Relaxed structures: Au(111) on YVO4(110) (zircon structure)

The metal film is strained to fit the substrate, and the learned potential PET-MAD placed it. DFT then relaxed the substrate's upper half and the film's two nearest planes, with the rest of the film rigid.

The substrate's slab alone (48 O, 12 V and 12 Y atoms), relaxed in r2SCAN+rVV10:
72
Lattice="-8.5233 5.3203 0 -0.7199 -10.6407 0 0 0 30.1912" pbc="T T F"
O -6.303 -6.769 5.501
O -6.264 -3.868 5.5
O -0.342 -3.868 5.5
O -8.904 -1.449 5.501
O -2.982 -1.449 5.501
O -2.943 1.452 5.5
V -6.285 -5.318 6.372
V -0.363 -5.318 6.372
V -2.964 0.002 6.372
Y -2.022 -7.979 6.578
Y -4.623 -2.659 6.578
Y -7.224 2.661 6.578
O -7.711 -5.681 7.323
O -1.789 -5.681 7.323
O -4.861 -4.957 7.326
O -4.39 -0.36 7.323
O -7.462 0.364 7.326
O -1.539 0.364 7.326
O -3.599 -7.559 8.085
O -8.97 -3.08 8.087
O -3.048 -3.08 8.087
O -6.2 -2.239 8.085
O -0.277 -2.239 8.085
O -5.649 2.24 8.087
Y -3.323 -5.32 8.95
Y -5.924 0 8.95
Y -0.002 0 8.95
V -7.584 -2.66 9
V -1.662 -2.66 9
V -4.263 2.66 9
O -5.191 -6.565 9.915
O -7.373 -4.075 9.915
O -1.451 -4.075 9.915
O -7.792 -1.245 9.915
O -1.87 -1.245 9.915
O -4.052 1.245 9.915
O -1.811 -9.396 10.573
O -2.23 -6.565 10.573
O -4.412 -4.075 10.573
O -4.831 -1.245 10.573
O -7.013 1.245 10.573
O -7.432 4.075 10.573
V -2.022 -7.981 11.488
Y -6.285 -5.32 11.537
Y -0.363 -5.32 11.537
V -4.623 -2.66 11.488
Y -2.964 0 11.537
V -7.224 2.66 11.488
O -3.408 -8.401 12.401
O -0.638 -7.559 12.403
O -6.009 -3.08 12.401
O -3.239 -2.238 12.403
O -8.61 2.24 12.401
O -5.84 3.082 12.403
O -4.752 -5.68 13.165
O -7.825 -4.957 13.157
O -1.903 -4.957 13.157
O -7.353 -0.36 13.165
O -1.431 -0.36 13.165
O -4.504 0.363 13.157
Y -7.585 -2.66 13.908
Y -1.662 -2.66 13.908
Y -4.263 2.661 13.908
V -3.324 -5.319 14.114
V -5.925 0.001 14.114
V -0.003 0.001 14.114
O -0.699 -9.191 14.987
O -3.341 -6.769 14.984
O -3.3 -3.87 14.987
O -5.942 -1.449 14.984
O -5.901 1.45 14.987
O -8.543 3.871 14.984

The strained film alone (52 Au atoms), relaxed in r2SCAN+rVV10:
52
Lattice="-8.5233 5.3203 0 -0.7199 -10.6407 0 0 0 30.1912" pbc="T T F"
Au -2.108 -8.102 17.262
Au -4.786 -7.283 17.262
Au -2.598 -5.237 17.262
Au -5.276 -4.418 17.262
Au -7.953 -3.6 17.262
Au -0.409 -3.191 17.262
Au -3.087 -2.372 17.262
Au -5.765 -1.554 17.262
Au -8.443 -0.735 17.262
Au -0.899 -0.326 17.262
Au -3.577 0.493 17.262
Au -6.255 1.311 17.262
Au -6.744 4.176 17.262
Au -1.052 -9.381 19.659
Au -3.73 -8.563 19.659
Au -1.541 -6.516 19.659
Au -4.219 -5.698 19.659
Au -6.897 -4.879 19.659
Au -2.031 -3.651 19.659
Au -4.709 -2.833 19.659
Au -7.386 -2.014 19.659
Au -2.52 -0.787 19.659
Au -5.198 0.032 19.659
Au -7.876 0.85 19.659
Au -5.688 2.897 19.659
Au -8.365 3.715 19.659
Au -3.144 -6.957 22.002
Au -5.822 -6.139 22.002
Au -8.5 -5.32 22.002
Au -0.956 -4.911 22.002
Au -3.633 -4.093 22.002
Au -6.311 -3.274 22.002
Au -8.989 -2.455 22.002
Au -1.445 -2.046 22.002
Au -4.123 -1.228 22.002
Au -6.801 -0.409 22.002
Au -1.935 0.819 22.002
Au -4.612 1.637 22.002
Au -7.29 2.456 22.002
Au -2.088 -8.185 24.37
Au -4.766 -7.367 24.37
Au -2.578 -5.32 24.37
Au -5.256 -4.502 24.37
Au -7.933 -3.683 24.37
Au -0.389 -3.274 24.37
Au -3.067 -2.455 24.37
Au -5.745 -1.637 24.37
Au -8.423 -0.818 24.37
Au -0.879 -0.409 24.37
Au -3.557 0.409 24.37
Au -6.234 1.228 24.37
Au -6.724 4.093 24.37
